Relaxed point defects in Cu2Ga3Al3TeS9 (P1)

Each is one defect in a periodic cell, named by the atoms that it adds and removes. Nearby atoms may have rearranged, and its site needn't be the most stable one. Unless it was free, the lattice is the bulk crystal's, which may come from another functional.

Ga in place of one S atom (Al9Cu6Ga10S26Te3, charge +5), relaxed in r2SCAN:
54
Lattice="0.1601 -8.657 -4.9127 -0.0494 2.1937 -9.8321 11.8797 -0.0074 0.0046" pbc="T T T"
S 4.445 -5.252 -13.844
S 7.731 -6.483 -13.128
Ga 2.582 -4.408 -12.756
Al 9.523 -6.463 -11.774
S 6.596 -3.16 -11.568
Ga 1.261 -1.032 -11.264
S 10.116 -4.415 -11.143
S 1.898 -5.371 -10.843
Al 4.752 -2.288 -10.742
S 5.46 -6.423 -10.338
S 5.383 -0.024 -10.281
Cu 8.358 -3.445 -10.129
S 8.898 -7.571 -9.79
S 8.841 -1.149 -9.639
Cu 3.675 -5.323 -9.445
Cu 3.656 1.206 -9.361
Te 0.516 -2.528 -9.305
Al 7.124 -6.383 -8.898
S 4.34 -3.242 -8.792
Al 7.101 0.058 -8.65
Ga 10.652 -7.586 -8.229
S 7.623 -4.356 -8.188
Ga 10.598 -1.19 -8.013
S 11.156 -5.386 -7.786
Ga 2.603 -2.229 -7.796
S 11.132 1.052 -7.836
S 2.966 -6.419 -7.497
S 3.033 0.079 -7.369
S 6.35 -1.171 -6.942
S 6.521 -7.464 -6.839
Al 9.331 -4.359 -6.78
Ga 1.159 1.207 -6.473
Ga 1.159 -5.269 -6.427
S 9.962 -2.287 -6.158
Al 4.625 -6.302 -5.957
S 1.9 -3.226 -5.872
Cu 8.256 -0.884 -5.863
Al 4.856 0.141 -5.915
S 5.523 -4.366 -5.404
Cu 8.181 -7.51 -5.19
S 8.821 -5.362 -4.716
Te 0.55 -6.826 -4.468
Cu 3.682 -3.41 -4.489
Te 0.417 -0.361 -4.521
S 4.16 -1.145 -3.98
Al 6.612 -5.585 -3.889
Ga 10.596 -5.497 -3.19
Ga 2.32 -0.036 -2.852
S 11.27 -3.25 -2.822
S 3.095 -4.33 -2.459
Ga 5.494 -0.842 -2.206
S 9.648 -0.015 -1.496
Al 9.939 -2.152 -1.403
S 1.875 -1.098 -0.917

Ga in place of one S atom (Al9Cu6Ga10S26Te3, charge -1), loosely relaxed in r2SCAN:
54
Lattice="0.1601 -8.657 -4.9127 -0.0494 2.1937 -9.8321 11.8797 -0.0074 0.0046" pbc="T T T"
S 4.358 -5.362 -13.7
S 7.694 -6.541 -13.156
Ga 2.581 -4.419 -12.698
S 3.15 -2.172 -12.234
Al 9.38 -6.467 -11.722
S 6.488 -3.25 -11.732
S 10.007 -4.403 -11.274
S 1.86 -5.447 -10.776
Al 4.882 -2.126 -10.667
S 5.44 -6.463 -10.295
Cu 8.247 -3.309 -10.266
S 5.377 0.011 -10.24
S 8.809 -7.57 -9.722
S 8.696 -1.053 -9.709
Te 0.482 -2.361 -9.451
Cu 3.654 -5.398 -9.361
Cu 3.68 1.119 -9.225
S 4.26 -3.263 -8.823
Al 6.983 -6.47 -8.682
Al 6.908 0.006 -8.63
S 7.674 -4.379 -8.305
Ga 10.462 -1.136 -8.197
Ga 10.518 -7.55 -8.132
S 11.178 -5.363 -7.767
Ga 2.512 -2.254 -7.828
S 11.053 1.05 -7.699
S 3.092 -6.401 -7.33
S 2.947 0.024 -7.306
S 6.382 -7.615 -6.849
Al 9.309 -4.331 -6.813
S 6.341 -1.12 -6.788
Ga 1.212 -5.353 -6.391
Ga 1.093 1.108 -6.365
S 9.895 -2.23 -6.298
S 1.818 -3.253 -5.884
Al 4.748 0.062 -5.761
Al 4.878 -6.399 -5.74
S 5.429 -4.277 -5.378
Cu 8.057 -7.573 -5.303
Cu 8.104 -1.155 -5.31
S 8.74 -5.408 -4.847
Te 0.581 -6.936 -4.473
Cu 3.606 -3.267 -4.44
Te 0.383 -0.327 -4.295
S 4.149 -1.094 -3.942
Al 6.992 -4.273 -3.763
Ga 10.612 -5.409 -3.34
S 7.464 -2.128 -3.337
Ga 11.15 -3.155 -2.753
Ga 2.553 -0.023 -2.786
Al 9.187 -2.006 -1.912
Ga 1.39 -3.043 -1.739
S 9.715 0.104 -1.332
S 2.02 -1.063 -0.877

Ga in place of one S atom (Al9Cu6Ga10S26Te3, charge -3), loosely relaxed in r2SCAN:
54
Lattice="0.1601 -8.657 -4.9127 -0.0494 2.1937 -9.8321 11.8797 -0.0074 0.0046" pbc="T T T"
S 4.356 -5.315 -13.793
S 7.667 -6.521 -13.116
Ga 2.661 -4.227 -12.786
Al 9.427 -6.456 -11.753
S 6.464 -3.23 -11.761
S 10.002 -4.341 -11.369
Ga 1.205 -0.926 -11.391
S 1.966 -5.03 -10.855
Ga 1.36 -7.299 -10.692
Al 4.881 -2.062 -10.686
S 5.423 -6.445 -10.302
Cu 8.252 -3.29 -10.319
S 5.413 0.06 -10.231
S 8.679 -1.071 -9.635
Cu 3.673 -5.296 -9.372
Te 0.498 -2.421 -9.295
Cu 3.676 1.126 -9.201
S 4.337 -3.173 -8.804
Al 7.005 -6.507 -8.739
Al 6.913 0.017 -8.593
S 7.69 -4.415 -8.368
Ga 10.559 -7.793 -8.121
Ga 10.509 -1.041 -8.142
S 11.185 -5.531 -7.822
Ga 2.584 -2.172 -7.773
S 11.077 1.074 -7.563
S 3.031 -6.499 -7.445
S 2.951 0.071 -7.282
S 6.393 -7.62 -6.895
Al 9.336 -4.408 -6.89
S 6.352 -1.092 -6.745
Ga 1.226 -5.401 -6.461
S 9.843 -2.3 -6.358
Al 4.831 -6.421 -5.861
S 1.879 -3.321 -5.904
Al 4.697 0.084 -5.8
S 5.418 -4.303 -5.436
Cu 8.025 -7.596 -5.291
Cu 8.124 -1.181 -5.281
S 8.736 -5.431 -4.9
S 8.671 1.069 -4.819
Te 0.608 -6.902 -4.488
Cu 3.654 -3.215 -4.475
Te 0.153 -0.924 -4.236
S 4.117 -1.046 -3.958
Al 6.984 -4.297 -3.82
Ga 10.654 -5.281 -3.421
S 7.474 -2.178 -3.326
Ga 2.333 -0.189 -2.87
Ga 11.169 -3.039 -2.827
S 3.217 -4.192 -2.419
Al 9.193 -2.128 -1.837
S 9.655 0.016 -1.284
S 1.999 -1.104 -0.835

Ga in place of one S atom (Al9Cu6Ga10S26Te3, charge +2, atomic moments summing to 0.7 μB), relaxed in r2SCAN:
54
Lattice="0.1601 -8.657 -4.9127 -0.0494 2.1937 -9.8321 11.8797 -0.0074 0.0046" pbc="T T T"
S 4.36 -5.394 -13.708
S 7.689 -6.515 -13.076
Ga 2.617 -4.426 -12.652
S 3.155 -2.18 -12.187
Al 9.453 -6.321 -11.73
S 6.454 -3.284 -11.737
Ga 1.289 -0.888 -11.536
S 10.013 -4.159 -11.399
S 1.864 -5.428 -10.743
Al 4.906 -2.128 -10.64
S 5.428 -6.47 -10.272
Cu 8.225 -3.267 -10.291
S 5.588 0.064 -10.24
S 8.847 -7.52 -9.764
S 8.62 -1.023 -9.618
Te 0.414 -2.368 -9.482
Cu 3.679 -5.33 -9.362
Cu 3.711 1.119 -9.299
S 4.236 -3.192 -8.755
Al 7.019 -6.454 -8.719
Al 6.95 -0.02 -8.39
S 7.677 -4.351 -8.341
Ga 10.464 -1.041 -8.209
Ga 10.422 -7.641 -8.071
S 11.181 -5.459 -7.788
Ga 2.444 -2.162 -7.846
S 11.081 1.132 -7.72
S 3.125 -6.43 -7.354
S 2.989 0.047 -7.299
S 6.471 -7.641 -6.856
Al 9.333 -4.336 -6.882
S 6.307 -1.201 -6.663
Ga 1.213 -5.48 -6.432
Ga 1.119 1.15 -6.423
S 9.957 -2.237 -6.318
Al 4.884 -6.448 -5.753
S 1.773 -3.351 -5.806
Al 4.748 0.046 -5.664
S 5.401 -4.316 -5.404
Cu 8.179 -1.088 -5.366
Cu 8.173 -7.76 -5.305
S 8.701 -5.489 -4.948
Te 0.566 -6.902 -4.41
Cu 3.612 -3.314 -4.406
Te 0.41 -0.257 -4.263
Ga 11.929 -3.101 -3.955
S 4.178 -1.153 -3.861
Al 6.946 -4.345 -3.789
Ga 10.542 -5.303 -3.557
S 7.893 -2.352 -3.458
Ga 2.585 -0.062 -2.741
Al 7.934 -1.568 -1.404
S 9.793 -0.202 -1.339
S 1.961 -1.09 -0.839

Ga in place of one S atom (Al9Cu6Ga10S26Te3, charge +4, atomic moments summing to 0.7 μB), loosely relaxed in r2SCAN:
54
Lattice="0.1601 -8.657 -4.9127 -0.0494 2.1937 -9.8321 11.8797 -0.0074 0.0046" pbc="T T T"
S 4.427 -5.26 -13.827
S 7.718 -6.496 -13.153
Ga 2.591 -4.368 -12.728
Al 9.474 -6.462 -11.751
S 6.586 -3.054 -11.613
Ga 1.227 -1.002 -11.265
S 10.073 -4.401 -11.156
S 1.906 -5.36 -10.826
Al 4.775 -2.16 -10.704
S 5.489 -6.43 -10.323
S 5.348 0.068 -10.312
Cu 8.315 -3.417 -10.152
S 8.883 -7.558 -9.75
S 8.788 -1.12 -9.629
Cu 3.702 -5.338 -9.438
Te 0.5 -2.496 -9.304
Cu 3.618 1.184 -9.322
Al 7.093 -6.391 -8.795
S 4.314 -3.231 -8.813
Al 6.976 0.047 -8.67
Ga 10.655 -7.584 -8.207
S 7.627 -4.328 -8.2
Ga 10.559 -1.157 -8.016
S 11.147 -5.378 -7.761
Ga 2.593 -2.23 -7.786
S 11.11 1.072 -7.788
S 2.982 -6.455 -7.499
S 3.011 0.074 -7.358
S 6.495 -7.541 -6.862
S 6.322 -1.163 -6.906
Al 9.309 -4.345 -6.764
Ga 1.184 -5.291 -6.445
Ga 1.157 1.212 -6.444
S 9.93 -2.261 -6.156
Al 4.668 -6.39 -5.997
S 1.898 -3.247 -5.87
Al 4.818 0.123 -5.856
Cu 8.203 -0.881 -5.778
S 5.478 -4.416 -5.4
Cu 8.128 -7.496 -5.226
S 8.794 -5.35 -4.708
Te 0.563 -6.796 -4.456
Cu 3.689 -3.341 -4.475
Te 0.435 -0.347 -4.493
S 4.245 -1.136 -3.974
Al 6.546 -5.684 -3.906
Ga 10.566 -5.478 -3.202
Ga 2.455 -0.098 -2.886
S 11.211 -3.229 -2.815
Ga 6.281 -1.24 -2.592
S 3.096 -4.296 -2.44
Al 9.787 -2.149 -1.469
S 9.705 0.017 -1.429
S 1.872 -1.078 -0.937

Ga in place of one Te atom (Al9Cu6Ga10S27Te2, charge +1), loosely relaxed in r2SCAN:
54
Lattice="0.1601 -8.657 -4.9127 -0.0494 2.1937 -9.8321 11.8797 -0.0074 0.0046" pbc="T T T"
S 4.02 -5.376 -13.946
S 7.733 -6.462 -13.198
S 3.048 -2.019 -12.182
Ga 3.463 -4.345 -12.09
Al 9.36 -6.447 -11.699
S 6.257 -3.208 -11.695
Ga 1.119 -0.969 -11.312
S 9.879 -4.361 -11.144
S 1.751 -5.318 -10.922
Al 4.776 -1.902 -10.59
S 5.457 -6.466 -10.331
S 5.341 0.193 -10.252
Cu 8.073 -3.262 -10.246
S 8.798 -7.582 -9.731
S 8.711 -1.031 -9.73
Cu 3.655 -5.245 -9.614
Te 0.44 -2.439 -9.306
Cu 3.444 1.035 -9.311
S 4.231 -3.185 -8.808
Al 7.002 -6.434 -8.686
Al 6.896 0.106 -8.654
Ga 10.573 -7.503 -8.254
S 7.62 -4.332 -8.259
Ga 10.443 -1.071 -8.165
S 11.071 1.174 -7.788
S 11.139 -5.36 -7.733
Ga 2.468 -2.348 -7.662
S 3.203 -6.419 -7.503
S 2.936 -0.016 -7.315
S 6.505 -7.588 -6.834
Al 9.303 -4.274 -6.805
S 6.359 -1.086 -6.832
Ga 1.136 1.174 -6.451
Ga 1.304 -5.643 -6.393
S 9.904 -2.172 -6.29
Al 4.928 -6.367 -5.823
S 1.758 -3.467 -5.798
Al 4.754 0.044 -5.768
Cu 8.26 -7.555 -5.346
S 5.421 -4.253 -5.339
Cu 8.09 -1.163 -5.321
Ga 11.855 -7.195 -4.983
S 8.74 -5.338 -4.791
Cu 3.577 -3.264 -4.44
Te 0.417 -0.271 -4.433
S 4.194 -1.125 -3.929
Al 6.963 -4.244 -3.722
Ga 10.567 -5.779 -3.319
S 7.691 -2.154 -3.268
S 11.191 -3.394 -2.854
Ga 2.54 -0.035 -2.883
Al 9.44 -2.219 -1.895
S 9.984 0.061 -1.352
S 1.728 -1.012 -0.948

Ga in place of one Te atom (Al9Cu6Ga10S27Te2, charge +3), loosely relaxed in r2SCAN:
54
Lattice="0.1601 -8.657 -4.9127 -0.0494 2.1937 -9.8321 11.8797 -0.0074 0.0046" pbc="T T T"
S 4.088 -5.42 -13.901
S 7.706 -6.435 -13.193
S 3.066 -2.042 -12.163
Ga 3.331 -4.368 -12.144
Al 9.393 -6.435 -11.796
S 6.321 -3.203 -11.696
S 10.14 -4.397 -11.197
Ga 1.131 -1.069 -11.248
S 1.771 -5.33 -10.848
Al 4.81 -1.955 -10.536
Cu 8.28 -3.256 -10.418
S 5.415 -6.448 -10.284
S 5.353 0.163 -10.257
S 8.837 -7.525 -9.795
S 8.716 -0.995 -9.731
Cu 3.623 -5.285 -9.478
Te 0.449 -2.501 -9.259
Cu 3.5 1.006 -9.253
Al 7.023 -6.384 -8.713
S 4.251 -3.225 -8.743
Al 6.875 0.11 -8.626
S 7.745 -4.288 -8.364
Ga 10.577 -7.491 -8.298
Ga 10.477 -1.045 -8.216
S 11.162 1.251 -7.916
S 11.194 -5.399 -7.627
Ga 2.492 -2.398 -7.593
S 3.094 -6.453 -7.378
S 2.959 -0.055 -7.282
S 6.521 -7.542 -6.855
Al 9.346 -4.199 -6.824
S 6.378 -1.09 -6.812
Ga 1.194 1.183 -6.465
Ga 1.201 -5.647 -6.251
S 9.949 -2.102 -6.304
Al 4.918 -6.378 -5.804
S 1.707 -3.483 -5.69
Al 4.79 0.047 -5.737
S 5.389 -4.247 -5.384
Cu 8.22 -7.564 -5.338
Cu 8.12 -1.141 -5.335
Ga 0.331 -8.032 -5.189
S 8.722 -5.345 -4.802
Te 0.411 -0.27 -4.466
Cu 3.579 -3.247 -4.432
S 4.238 -1.137 -3.896
Al 6.872 -4.212 -3.735
S 7.66 -2.141 -3.32
Ga 9.991 -5.133 -2.961
Ga 2.556 -0.038 -2.958
S 11.151 -3.195 -2.82
Al 9.321 -2.098 -1.861
S 9.919 0.077 -1.388
S 1.795 -1.07 -0.957

Ga in place of one Te atom (Al9Cu6Ga10S27Te2, charge -1), loosely relaxed in r2SCAN:
54
Lattice="0.1601 -8.657 -4.9127 -0.0494 2.1937 -9.8321 11.8797 -0.0074 0.0046" pbc="T T T"
S 4.397 -5.412 -13.693
S 7.738 -6.536 -13.204
Ga 2.512 -4.555 -12.776
S 2.957 -2.109 -12.252
Al 9.367 -6.459 -11.703
S 6.375 -3.213 -11.734
Ga 1.149 -0.939 -11.353
S 9.858 -4.364 -11.175
S 1.938 -5.447 -10.732
Al 4.749 -2.063 -10.714
S 5.501 -6.464 -10.299
S 5.313 0.054 -10.278
Cu 8.089 -3.261 -10.219
S 8.826 -7.588 -9.718
S 8.708 -1.045 -9.731
Cu 3.726 -5.424 -9.322
Te 0.464 -2.406 -9.344
Cu 3.534 1.145 -9.334
S 4.242 -3.235 -8.86
Al 7.014 -6.469 -8.661
Al 6.876 0.034 -8.684
Ga 10.578 -7.58 -8.175
S 7.631 -4.361 -8.241
Ga 10.463 -1.048 -8.193
S 11.148 -5.383 -7.844
Ga 2.553 -2.242 -7.768
S 11.081 1.164 -7.739
S 3.139 -6.453 -7.336
S 2.97 0.049 -7.329
S 6.488 -7.608 -6.809
Al 9.341 -4.321 -6.83
S 6.358 -1.106 -6.823
Ga 1.181 -5.442 -6.395
Ga 1.129 1.161 -6.376
S 9.91 -2.199 -6.337
S 1.814 -3.287 -5.918
Al 4.77 0.071 -5.768
Al 4.896 -6.444 -5.73
Cu 8.262 -7.615 -5.346
S 5.387 -4.295 -5.346
Cu 8.118 -1.152 -5.344
S 8.759 -5.374 -4.813
Cu 3.567 -3.251 -4.436
Te 0.423 -0.316 -4.396
Ga 0.66 -6.404 -4.307
S 4.192 -1.104 -3.941
Al 6.964 -4.281 -3.763
Ga 10.557 -5.603 -3.283
S 7.649 -2.184 -3.335
S 11.123 -3.283 -2.802
Ga 2.541 -0.042 -2.848
Al 9.345 -2.135 -1.898
S 9.938 -0.018 -1.352
S 1.79 -1.029 -0.932

Ga in place of one Te atom (Al9Cu6Ga10S27Te2, charge -3), loosely relaxed in r2SCAN:
54
Lattice="0.1601 -8.657 -4.9127 -0.0494 2.1937 -9.8321 11.8797 -0.0074 0.0046" pbc="T T T"
S 4.293 -5.32 -13.724
S 7.746 -6.52 -13.198
Ga 2.179 -4.438 -13.062
Al 9.396 -6.41 -11.709
S 6.382 -3.196 -11.727
Ga 1.175 -0.931 -11.379
S 9.954 -4.345 -11.251
S 1.916 -5.378 -10.82
Al 4.735 -2.046 -10.728
S 5.465 -6.425 -10.303
Cu 8.171 -3.292 -10.29
S 5.332 0.069 -10.261
S 8.817 -7.55 -9.727
S 8.717 -1.052 -9.732
Te 0.475 -2.415 -9.355
Cu 3.65 -5.387 -9.348
Cu 3.577 1.195 -9.323
S 4.232 -3.206 -8.861
Al 6.995 -6.443 -8.682
Al 6.902 0.052 -8.685
S 7.601 -4.335 -8.295
Ga 10.573 -7.485 -8.163
Ga 10.456 -1.124 -8.165
S 11.1 -5.339 -7.741
Ga 2.535 -2.251 -7.733
S 11.051 1.068 -7.701
S 3.132 -6.393 -7.314
S 2.962 0.076 -7.337
S 6.495 -7.574 -6.822
Al 9.272 -4.361 -6.821
S 6.353 -1.06 -6.814
Ga 1.137 1.229 -6.362
S 9.853 -2.232 -6.317
Ga 1.11 -5.487 -5.858
S 1.819 -3.222 -5.855
Al 4.868 -6.429 -5.76
Al 4.742 0.116 -5.783
Cu 8.248 -7.56 -5.333
S 5.394 -4.279 -5.34
Cu 8.107 -1.119 -5.316
S 8.79 -5.367 -4.809
Ga 0.36 -7.478 -4.65
Cu 3.586 -3.204 -4.412
Te 0.421 -0.243 -4.374
S 4.195 -1.03 -3.938
Al 7.001 -4.326 -3.79
Ga 10.995 -5.706 -3.454
S 7.634 -2.211 -3.341
S 11.174 -3.24 -2.802
Ga 2.555 0.051 -2.826
S 3.032 -4.256 -2.416
Al 9.36 -2.186 -1.938
S 9.825 -0.049 -1.429
S 1.848 -1.048 -0.939

Ga in place of one Te atom (Al9Cu6Ga10S27Te2, charge +2, atomic moments summing to 0.6 μB), loosely relaxed in r2SCAN:
54
Lattice="0.1601 -8.657 -4.9127 -0.0494 2.1937 -9.8321 11.8797 -0.0074 0.0046" pbc="T T T"
S 4.073 -5.383 -13.924
S 7.712 -6.468 -13.195
S 3.05 -2.034 -12.189
Ga 3.3 -4.369 -12.146
Al 9.375 -6.505 -11.761
S 6.327 -3.212 -11.715
Ga 1.141 -0.994 -11.256
S 10.121 -4.448 -11.186
S 1.732 -5.351 -10.87
Al 4.811 -1.947 -10.59
Cu 8.268 -3.294 -10.412
S 5.445 -6.444 -10.324
S 5.36 0.164 -10.268
S 8.829 -7.557 -9.749
S 8.711 -1.034 -9.734
Cu 3.634 -5.28 -9.553
Te 0.469 -2.477 -9.291
Cu 3.507 1.04 -9.286
S 4.251 -3.209 -8.806
Al 7.016 -6.406 -8.714
Al 6.885 0.083 -8.642
S 7.702 -4.304 -8.355
Ga 10.592 -7.492 -8.247
Ga 10.448 -1.127 -8.172
S 11.086 1.098 -7.797
S 11.177 -5.369 -7.683
Ga 2.519 -2.34 -7.642
S 3.135 -6.392 -7.439
S 2.969 -0.01 -7.313
S 6.515 -7.537 -6.844
Al 9.336 -4.268 -6.842
S 6.371 -1.1 -6.819
Ga 1.162 1.144 -6.446
S 9.912 -2.187 -6.275
Ga 1.229 -5.567 -6.214
Al 4.897 -6.351 -5.842
S 1.761 -3.365 -5.756
Al 4.785 0.059 -5.756
S 5.396 -4.232 -5.386
Cu 8.244 -7.608 -5.349
Cu 8.109 -1.136 -5.327
Ga 0.365 -7.846 -4.907
S 8.726 -5.395 -4.791
Cu 3.597 -3.212 -4.428
Te 0.421 -0.277 -4.428
S 4.238 -1.088 -3.899
Al 6.893 -4.235 -3.752
S 7.66 -2.166 -3.313
Ga 10.015 -5.181 -2.955
Ga 2.563 0.015 -2.93
S 11.14 -3.219 -2.824
Al 9.328 -2.091 -1.855
S 9.949 0.052 -1.375
S 1.798 -1.021 -0.962

Ga in place of one Te atom (Al9Cu6Ga10S27Te2, charge -2, atomic moments summing to 0.5 μB), relaxed in r2SCAN:
54
Lattice="0.1601 -8.657 -4.9127 -0.0494 2.1937 -9.8321 11.8797 -0.0074 0.0046" pbc="T T T"
S 4.382 -5.386 -13.708
S 7.738 -6.526 -13.204
Ga 2.408 -4.535 -12.886
S 2.96 -2.104 -12.258
Al 9.381 -6.434 -11.712
S 6.375 -3.204 -11.732
Ga 1.152 -0.942 -11.385
S 9.869 -4.345 -11.198
S 1.942 -5.412 -10.76
Al 4.733 -2.056 -10.73
S 5.49 -6.449 -10.307
S 5.313 0.058 -10.275
Cu 8.102 -3.258 -10.229
S 8.828 -7.567 -9.724
S 8.708 -1.041 -9.729
Te 0.461 -2.408 -9.354
Cu 3.711 -5.401 -9.333
Cu 3.535 1.166 -9.349
S 4.236 -3.214 -8.863
Al 7.008 -6.461 -8.676
Al 6.881 0.045 -8.689
S 7.608 -4.352 -8.254
Ga 10.576 -7.538 -8.16
Ga 10.457 -1.077 -8.169
S 11.123 -5.353 -7.815
Ga 2.533 -2.251 -7.754
S 11.066 1.133 -7.741
S 3.15 -6.429 -7.338
S 2.957 0.06 -7.337
S 6.492 -7.595 -6.822
Al 9.312 -4.334 -6.828
S 6.347 -1.081 -6.822
Ga 1.125 1.206 -6.385
S 9.881 -2.213 -6.318
Ga 1.158 -5.468 -6.237
S 1.806 -3.272 -5.895
Al 4.746 0.091 -5.777
Al 4.888 -6.439 -5.744
Cu 8.261 -7.608 -5.351
S 5.386 -4.287 -5.346
Cu 8.106 -1.128 -5.337
S 8.758 -5.372 -4.818
Ga 0.529 -6.873 -4.435
Cu 3.564 -3.235 -4.427
Te 0.413 -0.28 -4.402
S 4.183 -1.077 -3.944
Al 6.974 -4.295 -3.775
Ga 10.677 -5.652 -3.352
S 7.638 -2.19 -3.341
S 11.133 -3.279 -2.823
Ga 2.534 -0.003 -2.848
Al 9.353 -2.159 -1.922
S 9.902 -0.039 -1.382
S 1.792 -1.038 -0.95

Ga in place of one Cu atom (Al9Cu5Ga10S27Te3, charge +2), loosely relaxed in r2SCAN:
54
Lattice="0.1601 -8.657 -4.9127 -0.0494 2.1937 -9.8321 11.8797 -0.0074 0.0046" pbc="T T T"
S 4.311 -5.387 -13.728
S 7.702 -6.51 -13.159
Ga 2.567 -4.44 -12.709
S 2.99 -2.078 -12.252
Al 9.381 -6.461 -11.716
S 6.396 -3.282 -11.731
Ga 1.068 -0.93 -11.31
S 9.962 -4.362 -11.182
S 1.867 -5.374 -10.773
Al 4.891 -2.059 -10.641
S 5.355 0.073 -10.278
S 5.447 -6.453 -10.244
Cu 8.155 -3.291 -10.239
S 8.835 -7.565 -9.71
S 8.715 -1.064 -9.715
Cu 3.651 -5.389 -9.354
Te 0.462 -2.461 -9.327
Cu 3.566 1.119 -9.337
S 4.252 -3.242 -8.843
Al 7.03 -6.456 -8.661
Al 6.912 0.047 -8.664
Ga 10.561 -7.595 -8.154
S 7.666 -4.354 -8.242
Ga 10.447 -1.086 -8.157
Ga 2.583 -2.144 -7.852
S 11.061 1.108 -7.754
S 11.201 -5.39 -7.746
S 3.084 -6.457 -7.345
S 2.973 0.09 -7.32
S 6.477 -7.596 -6.803
Al 9.349 -4.299 -6.803
S 6.368 -1.124 -6.816
Ga 1.215 -5.404 -6.407
Ga 1.094 1.201 -6.415
S 9.941 -2.207 -6.28
S 1.859 -3.243 -5.881
Al 4.859 -6.487 -5.775
Al 4.811 0.105 -5.828
S 5.416 -4.282 -5.35
Cu 8.237 -7.655 -5.318
Cu 8.131 -1.133 -5.339
S 8.791 -5.418 -4.801
Te 0.519 -6.815 -4.405
Ga 3.644 -3.231 -4.447
Te 0.409 -0.296 -4.431
S 4.22 -1.094 -3.911
Al 7.056 -4.305 -3.694
S 7.624 -2.191 -3.345
Ga 10.524 -5.444 -3.221
S 11.127 -3.233 -2.845
Ga 2.424 -0.066 -2.834
Al 9.292 -2.139 -1.878
S 9.885 -0.045 -1.364
S 1.813 -1.079 -0.915

Ga in place of one Cu atom (Al9Cu5Ga10S27Te3, charge +1, atomic moments summing to 0.7 μB), loosely relaxed in r2SCAN:
54
Lattice="0.1601 -8.657 -4.9127 -0.0494 2.1937 -9.8321 11.8797 -0.0074 0.0046" pbc="T T T"
S 4.337 -5.375 -13.733
S 7.699 -6.536 -13.153
Ga 2.541 -4.429 -12.793
S 3.013 -2.078 -12.236
Al 9.383 -6.478 -11.717
S 6.387 -3.299 -11.706
Ga 1.09 -0.962 -11.268
S 9.967 -4.375 -11.204
S 1.876 -5.345 -10.82
Al 4.87 -2.076 -10.626
S 5.453 -6.428 -10.283
S 5.363 0.057 -10.275
Cu 8.16 -3.325 -10.233
S 8.72 -1.1 -9.695
Cu 3.64 -5.399 -9.357
Te 0.492 -2.477 -9.26
Cu 3.583 1.133 -9.337
S 4.218 -3.238 -8.827
Al 7.012 -6.453 -8.684
Al 6.914 0.022 -8.66
Ga 10.469 -7.628 -8.158
S 7.526 -4.325 -8.25
Ga 10.451 -1.113 -8.125
S 10.933 -5.441 -7.841
S 11.061 1.096 -7.755
Ga 2.609 -2.113 -7.749
S 3.165 -6.501 -7.344
S 2.989 0.136 -7.308
S 6.541 -7.588 -6.803
Al 9.231 -4.336 -6.835
S 6.33 -1.141 -6.821
Ga 1.198 -5.179 -6.677
Ga 1.089 1.221 -6.404
S 9.907 -2.264 -6.275
Al 4.885 -6.504 -5.799
Al 4.811 0.125 -5.811
S 1.973 -3.081 -5.74
Cu 8.269 -7.685 -5.298
S 5.445 -4.295 -5.326
Cu 8.098 -1.193 -5.348
S 8.776 -5.44 -4.788
S 8.614 1.043 -4.84
Te 0.561 -6.691 -4.56
Ga 3.746 -3.145 -4.385
Te 0.41 -0.252 -4.402
S 4.323 -1.006 -3.837
Al 7.06 -4.344 -3.673
Ga 10.562 -5.48 -3.26
S 7.635 -2.229 -3.328
S 11.142 -3.267 -2.806
Ga 2.464 -0.053 -2.808
Al 9.304 -2.185 -1.859
S 9.894 -0.099 -1.353
S 1.824 -1.098 -0.905

Ga in place of one Al atom (Al8Cu6Ga10S27Te3, charge -2), loosely relaxed in r2SCAN:
54
Lattice="0.1601 -8.657 -4.9127 -0.0494 2.1937 -9.8321 11.8797 -0.0074 0.0046" pbc="T T T"
S 4.348 -5.44 -13.759
S 7.718 -6.561 -13.147
Ga 2.715 -4.404 -12.636
S 3.225 -2.272 -12.124
Al 9.394 -6.525 -11.697
S 6.554 -3.299 -11.694
S 10.01 -4.456 -11.166
S 1.905 -5.42 -10.773
Al 4.921 -2.188 -10.627
S 5.463 -6.447 -10.26
Cu 8.261 -3.341 -10.171
S 5.366 -0.023 -10.225
Te 0.546 -2.186 -9.585
S 8.673 -1.115 -9.61
Cu 3.549 1.069 -9.369
Cu 3.684 -5.352 -9.345
S 4.332 -3.252 -8.74
Al 7.005 -6.494 -8.65
Al 6.889 -0.011 -8.606
S 7.685 -4.408 -8.221
Ga 10.56 -1.194 -8.202
Ga 10.564 -7.615 -8.115
Ga 2.473 -2.244 -7.938
S 11.174 -5.398 -7.719
S 11.048 1.061 -7.715
S 3.113 -6.319 -7.299
S 2.964 0.06 -7.328
S 6.43 -7.609 -6.798
Al 9.354 -4.328 -6.762
S 6.334 -1.1 -6.741
Ga 1.222 -5.265 -6.372
Ga 1.112 1.165 -6.413
S 9.921 -2.226 -6.278
S 1.852 -3.182 -5.947
Al 4.715 0.089 -5.754
Al 4.884 -6.397 -5.723
Cu 8.194 -7.666 -5.32
S 5.379 -4.279 -5.308
Cu 8.116 -1.2 -5.297
S 8.741 -5.452 -4.802
S 8.662 1.056 -4.769
Te 0.575 -6.71 -4.343
Cu 3.53 -3.196 -4.324
Te 0.449 -0.245 -4.35
S 4.159 -1.016 -3.898
Al 6.954 -4.32 -3.733
S 7.395 -2.161 -3.351
Ga 10.467 -5.439 -3.191
S 10.81 -3.284 -2.79
Ga 1.438 -2.697 -2.72
Ga 2.555 0.084 -2.724
Ga 9.082 -2.201 -1.873
S 9.809 -0.09 -1.354
S 1.831 -0.995 -0.941
